Relaxed surfaces of VP2O7 (P-1)

Miller indices refer to the conventional cell with roughly a = 5.1 Å, b = 6.6 Å, c = 8.0 Å, alpha = 69.6°, beta = 87.6°, gamma = 88.2°. A slab's termination, or an adsorbate's site, needn't be the most stable one. Unless it was free, the lattice is the bulk crystal's, which may come from another functional.

A (001) slab (14 O, 4 P and 2 V atoms, net moment 2 μB), relaxed in r2SCAN with the first 6 atoms held:
20
Lattice="5.1073 0 0 0.2198 6.6077 0 0 0 21.7503" pbc="T T F"
P 3.968 0.198 8.357
O 3.917 5.241 8.441
O 1.591 2.097 9.439
O 3.868 0.651 9.81
O 1.762 4.115 10.808
P 1.491 2.55 10.893
O 4.2 4.943 5.906
P 3.944 4.214 7.138
O 2.606 3.458 7.263
O 2.84 0.837 7.542
O 5.051 3.154 7.511
V 1.41 2.09 7.668
O 0.218 0.502 7.769
O 0.134 2.246 11.481
V 4.049 0.658 11.581
O 2.619 1.911 11.707
O 0.629 6.202 11.739
O 3.073 5.898 11.987
P 1.735 5.142 12.112
O 1.479 4.413 13.343

A (001) slab with H2O added as an adsorbate (2 H, 15 O, 4 P and 2 V atoms, net moment 2 μB), relaxed in r2SCAN with the first 7 atoms held:
23
Lattice="5.1073 0 0 0.2198 6.6077 0 0 0 21.7503" pbc="T T F"
O 4.2 4.943 5.907
P 3.944 4.214 7.138
O 2.606 3.458 7.263
O 2.84 0.837 7.542
O 5.051 3.154 7.511
V 1.41 2.09 7.668
O 0.218 0.502 7.769
P 3.971 0.197 8.341
O 3.964 5.23 8.415
O 1.534 2.143 9.522
O 3.828 0.693 9.77
P 1.497 2.465 11.009
O 1.776 4.014 11.073
O 0.827 6.243 11.239
V 4.114 0.606 11.59
O 0.113 2.21 11.601
O 2.58 1.784 11.824
O 3.223 5.789 11.889
P 1.752 5.295 12.021
O 1.316 5.035 13.41
O 4.573 0.495 13.61
H 0.277 6.301 13.748
H 5.051 1.27 13.93

A (001) slab with NH3 added as an adsorbate (3 H, 1 N, 14 O, 4 P and 2 V atoms, net moment 2 μB), relaxed in r2SCAN with the first 7 atoms held:
24
Lattice="5.1073 0 0 0.2198 6.6077 0 0 0 21.7503" pbc="T T F"
O 4.2 4.943 5.907
P 3.944 4.214 7.138
O 2.606 3.458 7.263
O 2.84 0.837 7.542
O 5.051 3.154 7.511
V 1.41 2.09 7.668
O 0.218 0.502 7.769
P 3.971 0.197 8.344
O 3.965 5.229 8.414
O 1.529 2.159 9.528
O 3.836 0.676 9.776
P 1.481 2.496 11.008
O 1.75 4.047 11.071
O 0.815 6.264 11.381
V 4.092 0.644 11.616
O 0.095 2.234 11.599
O 2.56 1.819 11.835
O 3.224 5.814 11.908
P 1.763 5.288 12.086
O 1.429 4.951 13.482
N 4.424 0.621 13.727
H 5.259 6.434 13.934
H 4.86 1.482 14.039
H 3.552 0.495 14.228

A (001) slab (14 O, 4 P and 2 V atoms, net moment 2 μB), relaxed in r2SCAN with the first 7 atoms held:
20
Lattice="5.1073 0 0 0.2198 6.6077 0 0 0 21.7503" pbc="T T F"
O 4.2 4.943 5.907
P 3.944 4.214 7.138
O 2.606 3.458 7.263
O 2.84 0.837 7.542
O 5.051 3.154 7.511
V 1.41 2.09 7.668
O 0.218 0.502 7.769
P 3.967 0.19 8.329
O 3.963 5.228 8.412
O 1.53 2.196 9.506
O 3.872 0.655 9.78
P 1.42 2.602 10.981
O 1.551 4.18 10.995
V 3.962 0.692 11.581
O 0.082 2.222 11.565
O 2.598 2.001 11.746
O 0.46 6.222 11.911
O 2.916 5.987 11.99
P 1.624 5.21 12.266
O 1.466 4.531 13.54
